Relaxed structures from a DFT study of Ta on W's site in free-standing monolayer WSSe (Janus 2H)

They can include metastable forms and reference structures, such as a clean host or a free molecule. Learned potentials proposed many of the starting structures, and made any amorphous part.

A slab (S36Se36TaW35, charge +2, net moment 3 μB), relaxed in r2SCAN+rVV10:
108
Lattice="19.4011 0 0 -9.7005 16.8018 0 0 0 19" pbc="T T F"
Se -0.001 1.9 7.903
Se 3.231 1.866 7.899
Se 6.469 1.87 7.881
Se 9.701 1.869 7.873
Se 12.933 1.869 7.882
Se 16.17 1.866 7.902
Se -1.622 4.684 7.882
Se 1.622 4.684 7.883
Se 4.854 4.668 7.881
Se 8.085 4.668 7.876
Se 11.317 4.668 7.877
Se 14.549 4.667 7.881
Se -3.236 7.472 7.874
Se 0.001 7.474 7.875
Se 3.236 7.472 7.873
Se 6.468 7.467 7.873
Se 9.701 7.467 7.876
Se 12.933 7.466 7.872
Se -4.847 10.264 7.873
Se -1.615 10.269 7.868
Se 1.616 10.269 7.868
Se 4.848 10.264 7.874
Se 8.085 10.265 7.881
Se 11.316 10.265 7.88
Se -6.456 13.055 7.882
Se -3.229 13.066 7.874
Se 0.001 13.067 7.868
Se 3.229 13.065 7.876
Se 6.456 13.055 7.883
Se 9.7 13.07 7.899
Se -8.056 15.852 7.9
Se -4.833 15.866 7.882
Se -1.612 15.868 7.873
Se 1.612 15.869 7.874
Se 4.833 15.865 7.883
Se 8.055 15.853 7.903
Ta 0.002 -0.001 9.633
W 6.481 0.001 9.579
W 9.7 0.002 9.574
W 12.921 0.001 9.58
W -1.627 2.841 9.598
W 1.627 2.838 9.597
W 4.851 2.802 9.585
W 8.089 2.8 9.576
W 11.313 2.8 9.577
W 14.549 2.802 9.586
W -3.24 5.612 9.58
W 0 5.613 9.581
W 3.241 5.612 9.579
W 6.47 5.606 9.576
W 9.7 5.601 9.576
W 12.932 5.605 9.577
W -4.851 8.401 9.574
W -1.617 8.409 9.572
W 1.618 8.409 9.573
W 4.851 8.401 9.574
W 8.082 8.396 9.577
W 11.321 8.397 9.576
W -6.461 11.189 9.579
W -3.227 11.198 9.572
W 0 11.202 9.569
W 3.228 11.197 9.573
W 6.461 11.19 9.58
W 9.701 11.2 9.585
W -8.055 13.974 9.597
W -4.84 13.996 9.58
W -1.61 13.999 9.572
W 1.61 13.999 9.573
W 4.84 13.996 9.582
W 8.056 13.973 9.598
W -6.429 16.792 9.596
W 6.427 16.791 9.599
S 0 1.927 11.132
S 3.243 1.872 11.116
S 6.477 1.869 11.111
S 9.701 1.867 11.11
S 12.924 1.869 11.112
S 16.159 1.872 11.117
S -1.624 4.704 11.12
S 1.625 4.702 11.118
S 4.857 4.675 11.111
S 8.086 4.668 11.108
S 11.316 4.669 11.108
S 14.545 4.676 11.112
S -3.234 7.479 11.108
S 0.001 7.483 11.107
S 3.235 7.478 11.108
S 6.467 7.468 11.11
S 9.701 7.466 11.108
S 12.935 7.468 11.11
S -4.841 10.262 11.108
S -1.613 10.27 11.106
S 1.613 10.271 11.106
S 4.842 10.262 11.109
S 8.081 10.258 11.111
S 11.321 10.259 11.111
S -6.441 13.044 11.118
S 6.441 13.044 11.119
S -3.221 13.061 11.107
S 0 13.064 11.106
S 3.221 13.061 11.107
S 9.701 13.057 11.117
S -8.031 15.838 11.132
S 8.032 15.839 11.132
S -4.816 15.858 11.117
S -1.607 15.864 11.108
S 1.607 15.864 11.109
S 4.815 15.858 11.12

A slab (S36Se36TaW35, charge +2, net moment 1 μB), relaxed in r2SCAN+rVV10:
108
Lattice="19.4011 0 0 -9.7005 16.8018 0 0 0 19" pbc="T T F"
Se -0.001 1.898 7.903
Se 3.231 1.864 7.902
Se 6.468 1.868 7.882
Se 9.699 1.867 7.873
Se 12.932 1.868 7.882
Se 16.169 1.864 7.9
Se -1.623 4.681 7.885
Se 1.622 4.682 7.884
Se 4.852 4.666 7.882
Se 8.084 4.666 7.876
Se 11.316 4.666 7.877
Se 14.547 4.666 7.882
Se -3.237 7.47 7.874
Se -0.001 7.471 7.875
Se 3.235 7.47 7.874
Se 6.467 7.465 7.873
Se 9.699 7.465 7.876
Se 12.932 7.465 7.873
Se -4.849 10.262 7.873
Se -1.617 10.267 7.868
Se 1.615 10.267 7.868
Se 4.846 10.262 7.874
Se 8.084 10.264 7.882
Se 11.315 10.264 7.882
Se -6.457 13.054 7.884
Se -3.23 13.064 7.875
Se -0.001 13.065 7.868
Se 3.228 13.064 7.875
Se 6.455 13.053 7.885
Se 9.7 13.069 7.902
Se -8.057 15.851 7.904
Se -4.835 15.864 7.884
Se -1.613 15.867 7.873
Se 1.611 15.867 7.874
Se 4.833 15.864 7.885
Se 8.055 15.85 7.903
W 6.48 -0.002 9.58
W 9.7 -0.001 9.574
W 12.919 0 9.58
W -1.629 2.835 9.599
W 1.624 2.838 9.6
W 4.852 2.8 9.587
W 8.088 2.8 9.577
W 11.31 2.798 9.577
W 14.55 2.799 9.587
W 0 5.611 9.582
W 3.241 5.612 9.58
W 6.468 5.603 9.577
W 9.7 5.599 9.576
W 12.931 5.605 9.577
W 16.158 5.61 9.58
W -1.619 8.408 9.572
W 1.615 8.406 9.572
W 4.85 8.399 9.574
W 8.081 8.396 9.577
W 11.318 8.394 9.577
W 14.55 8.399 9.574
W -6.461 11.188 9.58
W -3.23 11.195 9.572
W 0 11.199 9.568
W 3.227 11.197 9.572
W 6.459 11.186 9.58
W 9.7 11.197 9.587
W -8.057 13.971 9.6
W -4.84 13.993 9.582
W -1.611 13.998 9.572
W 1.608 13.996 9.572
W 4.839 13.993 9.582
W 8.053 13.973 9.6
W -6.429 16.79 9.6
W 6.429 16.791 9.599
Ta 9.7 16.8 9.634
S 0 1.925 11.131
S 3.242 1.87 11.116
S 6.476 1.868 11.11
S 9.7 1.865 11.109
S 12.923 1.867 11.11
S 16.156 1.871 11.117
S -1.626 4.7 11.116
S 1.624 4.702 11.117
S 4.856 4.675 11.11
S 8.085 4.667 11.107
S 11.314 4.667 11.107
S 14.543 4.674 11.11
S -3.236 7.478 11.107
S -0.001 7.482 11.106
S 3.233 7.477 11.107
S 6.465 7.467 11.108
S 9.7 7.464 11.107
S 12.934 7.466 11.109
S -4.841 10.26 11.107
S -1.614 10.268 11.104
S 1.612 10.269 11.104
S 4.84 10.26 11.107
S 8.078 10.256 11.111
S 11.319 10.256 11.11
S -6.441 13.041 11.117
S 6.438 13.041 11.117
S -3.221 13.059 11.105
S -0.001 13.062 11.104
S 3.219 13.058 11.106
S 9.7 13.056 11.116
S -8.034 15.838 11.132
S 8.031 15.836 11.132
S -4.815 15.856 11.117
S -1.607 15.862 11.107
S 1.605 15.862 11.107
S 4.815 15.857 11.116

A slab (S36Se36TaW35, net moment 1 μB), relaxed in r2SCAN+rVV10:
108
Lattice="19.4011 0 0 -9.7005 16.8018 0 0 0 19" pbc="T T F"
Se -0.002 1.894 7.891
Se 3.237 1.869 7.882
Se 6.471 1.867 7.875
Se 9.7 1.867 7.873
Se 12.935 1.868 7.879
Se 16.175 1.862 7.9
Se -1.619 4.688 7.874
Se 1.623 4.674 7.882
Se 4.852 4.668 7.878
Se 8.085 4.667 7.874
Se 11.318 4.666 7.876
Se 14.55 4.665 7.879
Se -3.234 7.471 7.874
Se 0.002 7.472 7.874
Se 3.236 7.471 7.872
Se 6.469 7.466 7.875
Se 9.7 7.465 7.874
Se 12.934 7.467 7.873
Se -4.848 10.265 7.871
Se -1.615 10.268 7.87
Se 1.617 10.267 7.872
Se 4.848 10.263 7.872
Se 8.084 10.265 7.878
Se 11.319 10.264 7.875
Se -6.462 13.06 7.88
Se -3.23 13.065 7.871
Se 0 13.066 7.87
Se 3.231 13.063 7.874
Se 6.464 13.058 7.881
Se 9.701 13.063 7.882
Se -8.053 15.85 7.866
Se -4.841 15.867 7.88
Se -1.614 15.867 7.871
Se 1.613 15.866 7.874
Se 4.831 15.859 7.874
Se 8.058 15.855 7.89
W 3.253 0.007 9.58
W 12.925 0 9.575
W 1.627 2.814 9.584
W 4.857 2.799 9.576
W 8.087 2.802 9.572
W 11.314 2.798 9.574
W 14.552 2.799 9.581
W -1.619 2.852 9.589
W -3.238 5.607 9.575
W 0.003 5.61 9.576
W 3.238 5.614 9.576
W 6.469 5.6 9.573
W 9.701 5.6 9.573
W 12.934 5.604 9.574
W -4.85 8.402 9.571
W -1.615 8.407 9.571
W 1.619 8.403 9.572
W 4.85 8.401 9.572
W 8.085 8.399 9.573
W 11.317 8.397 9.572
W -6.46 11.193 9.573
W -3.231 11.198 9.57
W 0.001 11.2 9.569
W 3.232 11.198 9.571
W 6.457 11.19 9.575
W 9.704 11.195 9.576
W -4.839 13.994 9.574
W -1.613 14 9.57
W 1.612 13.996 9.571
W 4.844 13.994 9.576
W 8.077 13.985 9.584
W 11.321 13.98 9.58
Ta -9.662 16.778 9.609
W -3.223 16.799 9.573
W -0.001 16.8 9.571
W 6.42 16.777 9.589
S -0.003 1.914 11.118
S 3.246 1.871 11.109
S 6.475 1.865 11.103
S 9.699 1.865 11.103
S 12.928 1.867 11.106
S 16.169 1.865 11.102
S -1.62 4.703 11.116
S 1.626 4.686 11.109
S 4.853 4.671 11.104
S 8.086 4.668 11.104
S 11.317 4.667 11.102
S 14.547 4.671 11.106
S -3.233 7.476 11.102
S 0.001 7.478 11.104
S 3.235 7.476 11.106
S 6.468 7.466 11.103
S 9.701 7.465 11.103
S 12.935 7.469 11.103
S -4.844 10.264 11.103
S -1.614 10.27 11.102
S 1.616 10.268 11.102
S 4.844 10.262 11.106
S 8.082 10.263 11.103
S 11.322 10.261 11.103
S 6.455 13.05 11.108
S -6.453 13.054 11.103
S -3.225 13.063 11.102
S -0.001 13.064 11.102
S 3.225 13.061 11.104
S 9.703 13.054 11.109
S -8.03 15.836 11.134
S 8.041 15.847 11.119
S -4.832 15.863 11.104
S -1.611 15.864 11.103
S 1.61 15.863 11.102
S 4.817 15.853 11.115

A slab (S36Se36TaW35, charge +1, net moment 2 μB), relaxed in r2SCAN+rVV10:
108
Lattice="19.4011 0 0 -9.7005 16.8018 0 0 0 19" pbc="T T F"
Se -0.004 1.9 7.892
Se 3.237 1.87 7.89
Se 6.469 1.867 7.879
Se 9.698 1.869 7.874
Se 12.934 1.87 7.882
Se 16.17 1.863 7.901
Se -1.62 4.686 7.881
Se 1.623 4.674 7.887
Se 4.851 4.67 7.879
Se 8.085 4.668 7.874
Se 11.316 4.666 7.876
Se 14.547 4.668 7.879
Se -3.236 7.471 7.873
Se 0 7.473 7.873
Se 3.236 7.472 7.871
Se 6.468 7.465 7.874
Se 9.699 7.468 7.876
Se 12.933 7.467 7.872
Se -4.849 10.265 7.873
Se -1.615 10.269 7.868
Se 1.616 10.267 7.869
Se 4.847 10.264 7.874
Se 8.086 10.267 7.882
Se 11.315 10.265 7.88
Se -6.453 13.056 7.88
Se -3.229 13.066 7.873
Se -0.001 13.068 7.869
Se 3.229 13.066 7.876
Se 6.454 13.054 7.881
Se 9.698 13.073 7.901
Se -8.057 15.848 7.891
Se -4.841 15.871 7.886
Se -1.612 15.869 7.871
Se 1.611 15.868 7.874
Se 4.831 15.865 7.881
Se 8.059 15.854 7.909
Ta 0.026 0.014 9.627
W 3.25 0.006 9.591
W 9.7 0.001 9.573
W 12.919 0.001 9.579
W -1.629 2.844 9.595
W 1.629 2.812 9.592
W 4.857 2.805 9.581
W 8.084 2.804 9.575
W 11.313 2.798 9.576
W 14.552 2.804 9.584
W 0.003 5.616 9.579
W 3.238 5.617 9.577
W 6.47 5.599 9.575
W 9.701 5.601 9.574
W 12.93 5.606 9.575
W 16.16 5.608 9.577
W -4.85 8.402 9.572
W -1.618 8.409 9.571
W 1.618 8.403 9.571
W 4.85 8.401 9.573
W 8.08 8.399 9.576
W 11.319 8.395 9.575
W -3.228 11.197 9.57
W 0.001 11.202 9.568
W 3.226 11.198 9.572
W 6.46 11.188 9.579
W 9.704 11.201 9.584
W 12.937 11.192 9.577
W -8.052 13.97 9.594
W -4.836 13.997 9.578
W -1.615 14.002 9.571
W 1.61 13.997 9.572
W 4.842 13.997 9.58
W 8.047 13.973 9.598
W -3.218 16.798 9.577
W 6.424 16.785 9.598
S -0.006 1.929 11.132
S 3.25 1.876 11.117
S 6.475 1.865 11.107
S 9.697 1.868 11.106
S 12.926 1.87 11.109
S 16.161 1.87 11.112
S -1.621 4.704 11.115
S 1.625 4.69 11.109
S 4.853 4.676 11.107
S 8.087 4.669 11.106
S 11.315 4.667 11.105
S 14.543 4.676 11.109
S -3.234 7.476 11.104
S -0.001 7.483 11.105
S 3.235 7.478 11.107
S 6.466 7.465 11.106
S 9.699 7.466 11.105
S 12.936 7.469 11.107
S -4.843 10.264 11.104
S -1.612 10.271 11.103
S 1.613 10.267 11.103
S 4.839 10.262 11.106
S 8.082 10.26 11.109
S 11.321 10.257 11.109
S -6.437 13.046 11.115
S 6.438 13.041 11.12
S -3.221 13.06 11.105
S -0.003 13.066 11.103
S 3.222 13.062 11.105
S 9.7 13.061 11.112
S -8.032 15.832 11.132
S 8.04 15.843 11.123
S -4.827 15.865 11.109
S -1.607 15.865 11.107
S 1.606 15.863 11.106
S 4.812 15.858 11.119

A slab (S36Se36TaW35, charge +1), relaxed in r2SCAN+rVV10:
108
Lattice="19.4011 0 0 -9.7005 16.8018 0 0 0 19" pbc="T T F"
Se -0.004 1.893 7.895
Se 3.239 1.872 7.882
Se 6.474 1.866 7.871
Se 9.699 1.866 7.867
Se 12.936 1.87 7.875
Se 16.18 1.858 7.901
Se -1.619 4.691 7.87
Se 1.626 4.673 7.881
Se 4.851 4.666 7.875
Se 8.085 4.669 7.868
Se 11.32 4.665 7.871
Se 14.548 4.663 7.875
Se -3.233 7.47 7.87
Se 0.001 7.471 7.869
Se 3.236 7.473 7.865
Se 6.47 7.464 7.87
Se 9.699 7.464 7.868
Se 12.933 7.468 7.867
Se -4.849 10.263 7.865
Se -1.615 10.269 7.863
Se 1.619 10.266 7.865
Se 4.846 10.261 7.865
Se 8.084 10.266 7.875
Se 11.321 10.26 7.871
Se -6.463 13.061 7.882
Se -3.228 13.064 7.865
Se -0.002 13.064 7.863
Se 3.23 13.064 7.869
Se 6.465 13.055 7.881
Se 9.698 13.06 7.882
Se -8.052 15.849 7.866
Se -4.843 15.866 7.881
Se -1.613 15.868 7.865
Se 1.614 15.865 7.87
Se 4.827 15.856 7.87
Se 8.058 15.857 7.895
W 3.251 0.017 9.583
W 12.925 0.005 9.572
W 1.621 2.809 9.585
W 4.864 2.796 9.574
W 8.088 2.806 9.568
W 11.31 2.795 9.569
W 14.559 2.794 9.579
W -1.618 2.863 9.59
W 0.006 5.609 9.573
W 3.24 5.622 9.573
W 6.467 5.597 9.569
W 9.704 5.597 9.568
W 12.934 5.608 9.569
W 16.158 5.604 9.572
W -4.848 8.399 9.566
W -1.615 8.412 9.566
W 1.616 8.401 9.566
W 4.852 8.398 9.567
W 8.086 8.401 9.569
W 11.313 8.393 9.568
W -6.459 11.193 9.57
W -3.233 11.196 9.564
W 0.003 11.198 9.563
W 3.232 11.2 9.566
W 6.451 11.183 9.573
W 9.71 11.19 9.574
W -4.83 13.989 9.573
W -1.613 14.002 9.564
W 1.607 13.993 9.566
W 4.845 13.991 9.573
W 8.077 13.991 9.585
W 11.31 13.976 9.583
Ta -9.649 16.771 9.613
W -3.224 16.797 9.57
W 0.002 16.798 9.566
W 6.411 16.769 9.59
S -0.007 1.914 11.115
S 3.251 1.876 11.11
S 6.481 1.864 11.101
S 9.697 1.864 11.099
S 12.927 1.87 11.103
S 16.173 1.862 11.099
S -1.621 4.71 11.114
S 1.63 4.688 11.105
S 4.853 4.671 11.1
S 8.087 4.67 11.1
S 11.319 4.665 11.098
S 14.544 4.67 11.103
S -3.232 7.475 11.097
S -0.001 7.479 11.099
S 3.235 7.48 11.103
S 6.47 7.465 11.098
S 9.699 7.462 11.1
S 12.934 7.47 11.099
S -4.844 10.261 11.1
S -1.614 10.272 11.096
S 1.617 10.267 11.096
S 4.84 10.258 11.103
S 8.081 10.262 11.1
S 11.325 10.255 11.101
S 6.454 13.045 11.105
S 9.7 13.047 11.11
S -6.452 13.054 11.098
S -3.22 13.059 11.099
S -0.003 13.062 11.096
S 3.222 13.061 11.1
S -8.026 15.834 11.137
S 4.81 15.849 11.114
S 8.038 15.849 11.115
S -4.831 15.861 11.098
S -1.609 15.865 11.1
S 1.61 15.861 11.097

A slab (S36Se36TaW35, charge +1, net moment 2 μB), relaxed in HSE06:
108
Lattice="19.3317 0 0 -9.6658 16.7417 0 0 0 19" pbc="T T F"
Se -0.004 1.898 7.899
Se 3.227 1.863 7.891
Se 6.448 1.861 7.879
Se 9.665 1.863 7.875
Se 12.888 1.863 7.885
Se 16.114 1.856 7.913
Se 11.276 4.65 7.878
Se 14.495 4.65 7.882
Se -1.615 4.674 7.877
Se 1.619 4.657 7.887
Se 4.836 4.653 7.879
Se 8.057 4.651 7.875
Se -3.224 7.444 7.874
Se 0.003 7.446 7.873
Se 3.225 7.444 7.871
Se 6.446 7.438 7.875
Se 9.665 7.44 7.878
Se 12.887 7.44 7.873
Se -4.831 10.227 7.874
Se -1.608 10.232 7.867
Se 1.611 10.231 7.869
Se 4.831 10.226 7.877
Se 8.057 10.229 7.885
Se 11.275 10.228 7.882
Se -6.425 13.006 7.877
Se -3.216 13.02 7.874
Se 0 13.021 7.869
Se 3.218 13.019 7.879
Se 6.428 13.005 7.883
Se 9.664 13.027 7.912
Se -8.024 15.789 7.898
Se -4.822 15.815 7.887
Se -1.606 15.812 7.871
Se 1.605 15.812 7.877
Se 4.811 15.806 7.883
Se 8.027 15.796 7.928
Ta 0.039 0.021 9.638
W 3.243 0.008 9.589
W 9.664 0.002 9.57
W 12.874 0.001 9.578
W 1.628 2.804 9.59
W 4.84 2.795 9.577
W 8.057 2.794 9.571
W 11.272 2.789 9.574
W 14.497 2.794 9.585
W -1.622 2.852 9.596
W 0.002 5.594 9.574
W 3.228 5.596 9.573
W 6.448 5.58 9.571
W 9.666 5.581 9.571
W 12.885 5.586 9.572
W 16.103 5.589 9.574
W -4.834 8.37 9.568
W -1.61 8.379 9.566
W 1.614 8.374 9.567
W 4.834 8.368 9.57
W 8.051 8.367 9.573
W 11.28 8.366 9.572
W 6.438 11.149 9.578
W -3.214 11.157 9.566
W 0.001 11.161 9.564
W 3.216 11.156 9.569
W 9.669 11.158 9.584
W 12.891 11.151 9.574
W -8.007 13.911 9.596
W -4.82 13.947 9.575
W 1.604 13.948 9.57
W 4.825 13.947 9.58
W 8.007 13.913 9.603
W -1.606 13.952 9.567
W -3.205 16.739 9.574
W 6.387 16.719 9.604
S -0.007 1.935 11.133
S 3.241 1.871 11.114
S 6.453 1.86 11.1
S 9.662 1.861 11.1
S 12.878 1.864 11.105
S 16.105 1.866 11.109
S -1.616 4.698 11.114
S 1.622 4.675 11.105
S 4.838 4.659 11.1
S 8.058 4.652 11.1
S 11.275 4.651 11.099
S 14.491 4.662 11.105
S 6.443 7.437 11.1
S 9.665 7.439 11.099
S 12.89 7.442 11.101
S -3.222 7.451 11.096
S 0.001 7.456 11.096
S 3.224 7.451 11.101
S -4.824 10.226 11.096
S -1.606 10.233 11.095
S 1.607 10.23 11.096
S 4.822 10.222 11.1
S 8.053 10.22 11.105
S 11.283 10.219 11.104
S -6.406 12.994 11.115
S -3.209 13.014 11.097
S -0.003 13.018 11.096
S 3.209 13.013 11.099
S 6.409 12.989 11.122
S 9.669 13.014 11.109
S -7.992 15.768 11.133
S -4.806 15.809 11.105
S -1.601 15.808 11.101
S 1.598 15.807 11.1
S 4.787 15.797 11.122
S 8.006 15.783 11.121

A slab (S36Se36TaW35, charge +1), relaxed in HSE06:
108
Lattice="19.3317 0 0 -9.6658 16.7417 0 0 0 19" pbc="T T F"
Se -0.004 1.891 7.906
Se 3.23 1.866 7.88
Se 6.452 1.861 7.869
Se 9.665 1.861 7.867
Se 12.89 1.863 7.877
Se 16.126 1.851 7.913
Se 11.279 4.649 7.872
Se 14.497 4.647 7.877
Se -1.613 4.683 7.864
Se 1.621 4.657 7.883
Se 4.835 4.652 7.875
Se 8.057 4.653 7.868
Se -3.224 7.445 7.871
Se 0.003 7.447 7.87
Se 3.225 7.446 7.865
Se 6.447 7.439 7.87
Se 9.665 7.438 7.868
Se 12.886 7.441 7.867
Se -4.832 10.228 7.864
Se -1.61 10.234 7.862
Se 1.612 10.23 7.865
Se 4.83 10.225 7.865
Se 8.054 10.228 7.875
Se 11.28 10.224 7.869
Se -6.442 13.014 7.881
Se -3.218 13.019 7.863
Se -0.002 13.019 7.862
Se 3.218 13.016 7.87
Se 6.443 13.009 7.883
Se 9.664 13.012 7.88
Se -8.021 15.792 7.856
Se -4.826 15.813 7.881
Se -1.608 15.812 7.864
Se 1.606 15.811 7.872
Se 4.803 15.797 7.865
Se 8.026 15.8 7.907
W 3.237 0.019 9.576
W 6.457 0 9.564
W 9.664 0 9.562
W 12.882 0.005 9.568
W 1.625 2.8 9.583
W 4.846 2.788 9.569
W 8.059 2.796 9.563
W 11.271 2.785 9.566
W 14.504 2.787 9.578
W -1.609 2.877 9.591
W 0.002 5.589 9.569
W 3.228 5.601 9.569
W 6.447 5.58 9.565
W 9.668 5.58 9.564
W 12.889 5.587 9.566
W 16.103 5.583 9.568
W -4.834 8.372 9.562
W -1.609 8.383 9.562
W 1.614 8.373 9.562
W 4.834 8.37 9.563
W 8.057 8.369 9.565
W 11.274 8.364 9.563
W 6.429 11.145 9.569
W -6.437 11.15 9.564
W -3.221 11.159 9.559
W 0.001 11.16 9.558
W 3.222 11.157 9.563
W 9.674 11.151 9.569
W -4.816 13.942 9.567
W 1.602 13.944 9.562
W 4.826 13.945 9.57
W 8.053 13.934 9.583
W 11.267 13.929 9.577
W -1.608 13.951 9.559
Ta -9.592 16.7 9.615
W 6.369 16.696 9.591
S -0.01 1.913 11.108
S 3.244 1.87 11.106
S 6.458 1.859 11.094
S 9.662 1.858 11.093
S 12.879 1.864 11.098
S 16.12 1.854 11.09
S 11.278 4.65 11.09
S -1.615 4.705 11.116
S 1.625 4.673 11.099
S 4.837 4.655 11.092
S 8.058 4.653 11.093
S 14.491 4.656 11.098
S 6.447 7.439 11.091
S 9.665 7.436 11.093
S 12.888 7.445 11.093
S -3.222 7.451 11.088
S 0.001 7.454 11.092
S 3.225 7.453 11.097
S -4.827 10.227 11.091
S -1.609 10.237 11.089
S 1.61 10.231 11.089
S 4.823 10.222 11.097
S 8.053 10.225 11.093
S 11.285 10.219 11.094
S -6.431 13.008 11.09
S -3.211 13.015 11.091
S -0.005 13.017 11.089
S 3.211 13.014 11.092
S 6.432 12.998 11.1
S 9.668 12.997 11.107
S -7.988 15.773 11.144
S -4.814 15.807 11.089
S -1.605 15.808 11.091
S 1.602 15.806 11.089
S 4.783 15.788 11.117
S 8.004 15.794 11.108

A slab (S36Se36TaW35, net moment 1 μB), relaxed in HSE06:
108
Lattice="19.3317 0 0 -9.6658 16.7417 0 0 0 19" pbc="T T F"
Se -0.002 1.891 7.901
Se 3.226 1.862 7.885
Se 6.447 1.862 7.877
Se 9.665 1.861 7.876
Se 12.888 1.862 7.882
Se 16.119 1.855 7.912
Se 14.498 4.649 7.882
Se -1.613 4.675 7.875
Se 1.618 4.657 7.886
Se 4.835 4.652 7.881
Se 8.056 4.651 7.877
Se 11.277 4.65 7.879
Se -3.223 7.446 7.878
Se 0.003 7.445 7.878
Se 3.224 7.444 7.876
Se 6.445 7.44 7.878
Se 9.665 7.439 7.876
Se 12.887 7.44 7.876
Se -4.831 10.229 7.872
Se -1.609 10.232 7.872
Se 1.611 10.23 7.874
Se 4.831 10.227 7.875
Se 8.054 10.228 7.881
Se 11.277 10.227 7.877
Se -6.44 13.013 7.88
Se -3.22 13.02 7.873
Se 0 13.019 7.872
Se 3.219 13.016 7.878
Se 6.441 13.012 7.885
Se 9.667 13.016 7.885
Se -8.021 15.792 7.863
Se -4.824 15.812 7.88
Se -1.608 15.811 7.872
Se 1.606 15.81 7.877
Se 4.81 15.801 7.875
Se 8.027 15.798 7.901
W 3.243 0.006 9.578
W 6.455 -0.002 9.57
W 9.663 0 9.569
W 12.879 0 9.574
W 1.627 2.805 9.585
W 4.839 2.791 9.575
W 8.058 2.792 9.57
W 11.274 2.788 9.572
W 14.496 2.792 9.581
W -1.612 2.856 9.593
W -3.226 5.589 9.575
W 0.002 5.59 9.576
W 3.226 5.593 9.575
W 6.447 5.581 9.572
W 9.666 5.581 9.571
W 12.888 5.584 9.572
W -4.834 8.373 9.569
W -1.61 8.377 9.57
W 1.614 8.374 9.571
W 4.833 8.371 9.571
W 8.056 8.368 9.572
W 11.277 8.368 9.57
W -6.437 11.152 9.57
W -3.219 11.159 9.567
W 0 11.161 9.567
W 3.22 11.157 9.57
W 6.435 11.151 9.575
W 9.669 11.155 9.574
W -4.824 13.946 9.57
W -1.608 13.95 9.566
W 1.606 13.947 9.569
W 4.825 13.945 9.575
W 8.05 13.93 9.584
W 11.281 13.93 9.578
Ta -9.615 16.713 9.613
W 6.387 16.71 9.592
S -0.004 1.91 11.117
S 3.237 1.863 11.106
S 6.452 1.859 11.098
S 9.664 1.859 11.098
S 12.88 1.861 11.103
S 16.112 1.859 11.096
S -1.615 4.694 11.117
S 1.621 4.669 11.106
S 4.837 4.654 11.099
S 8.057 4.651 11.098
S 11.276 4.651 11.097
S 14.494 4.657 11.103
S 3.224 7.449 11.102
S 6.445 7.44 11.098
S 9.666 7.439 11.098
S 12.888 7.443 11.098
S -3.223 7.451 11.097
S 0.002 7.452 11.099
S -4.827 10.229 11.097
S -1.61 10.234 11.096
S 1.609 10.232 11.097
S 4.827 10.225 11.101
S 8.053 10.225 11.098
S 11.282 10.225 11.098
S -6.43 13.007 11.097
S -3.215 13.017 11.095
S -0.002 13.018 11.096
S 3.213 13.014 11.098
S 6.432 13.003 11.105
S 9.671 13.006 11.106
S -7.992 15.775 11.137
S -4.814 15.807 11.098
S -1.606 15.808 11.097
S 1.602 15.807 11.096
S 4.793 15.793 11.116
S 8.009 15.79 11.116

A slab (S36Se36TaW35, charge +2, net moment 1 μB), relaxed in HSE06:
108
Lattice="19.3317 0 0 -9.6658 16.7417 0 0 0 19" pbc="T T F"
Se -0.006 1.898 7.899
Se 3.227 1.864 7.891
Se 6.45 1.86 7.879
Se 9.663 1.861 7.874
Se 12.888 1.864 7.885
Se 16.118 1.853 7.912
Se 11.278 4.649 7.877
Se 14.494 4.648 7.881
Se -1.615 4.677 7.878
Se 1.621 4.657 7.888
Se 4.835 4.651 7.879
Se 8.057 4.653 7.874
Se -3.222 7.444 7.874
Se 0.001 7.446 7.873
Se 3.225 7.447 7.87
Se 6.448 7.437 7.874
Se 9.664 7.439 7.877
Se 12.887 7.442 7.871
Se -4.832 10.226 7.873
Se -1.608 10.234 7.866
Se 1.613 10.229 7.868
Se 4.83 10.224 7.876
Se 8.057 10.23 7.882
Se 11.277 10.227 7.881
Se -6.425 13.007 7.876
Se -3.214 13.019 7.873
Se -0.002 13.02 7.868
Se 3.217 13.02 7.877
Se 6.429 13.003 7.88
Se 9.663 13.025 7.911
Se -8.023 15.788 7.899
Se -4.823 15.814 7.886
Se -1.606 15.814 7.87
Se 1.607 15.811 7.875
Se 4.809 15.803 7.881
Se 8.027 15.796 7.928
Ta 0.042 0.019 9.639
W 3.244 0.011 9.59
W 9.668 -0.001 9.57
W 12.875 0.003 9.577
W 1.624 2.801 9.591
W 4.844 2.792 9.578
W 8.058 2.798 9.572
W 11.268 2.787 9.574
W 14.504 2.791 9.585
W -1.619 2.857 9.597
W 0.005 5.593 9.575
W 3.23 5.601 9.574
W 6.445 5.579 9.572
W 9.67 5.578 9.571
W 12.887 5.59 9.572
W 16.098 5.586 9.574
W -4.831 8.368 9.569
W -1.609 8.384 9.566
W 1.611 8.373 9.567
W 4.837 8.365 9.57
W 8.052 8.371 9.573
W 11.278 8.364 9.572
W 6.437 11.148 9.577
W -6.439 11.154 9.573
W -3.217 11.155 9.566
W 0.004 11.159 9.564
W 3.216 11.159 9.569
W 9.671 11.155 9.584
W -8.01 13.908 9.596
W -4.817 13.944 9.574
W 1.6 13.947 9.569
W 4.829 13.943 9.579
W 8.006 13.914 9.603
W -1.605 13.955 9.567
W -3.209 16.737 9.574
W 6.382 16.716 9.604
S -0.01 1.934 11.134
S 3.241 1.874 11.116
S 6.457 1.858 11.102
S 9.661 1.859 11.102
S 12.878 1.866 11.105
S 16.109 1.862 11.109
S 11.278 4.65 11.101
S -1.616 4.701 11.116
S 1.625 4.675 11.106
S 4.836 4.657 11.103
S 8.058 4.655 11.102
S 14.489 4.659 11.106
S 6.446 7.436 11.102
S 9.664 7.437 11.1
S 12.89 7.445 11.103
S -3.219 7.45 11.097
S -0.001 7.455 11.099
S 3.223 7.454 11.103
S -4.826 10.224 11.098
S -1.606 10.237 11.097
S 1.61 10.229 11.097
S 4.821 10.221 11.1
S 8.053 10.223 11.107
S 11.285 10.218 11.105
S -6.405 12.995 11.116
S -3.205 13.013 11.098
S -0.004 13.016 11.097
S 3.208 13.016 11.1
S 6.41 12.987 11.123
S 9.666 13.011 11.109
S -7.99 15.766 11.134
S -4.807 15.806 11.106
S -1.602 15.81 11.102
S 1.601 15.805 11.102
S 4.785 15.793 11.122
S 8.006 15.785 11.121
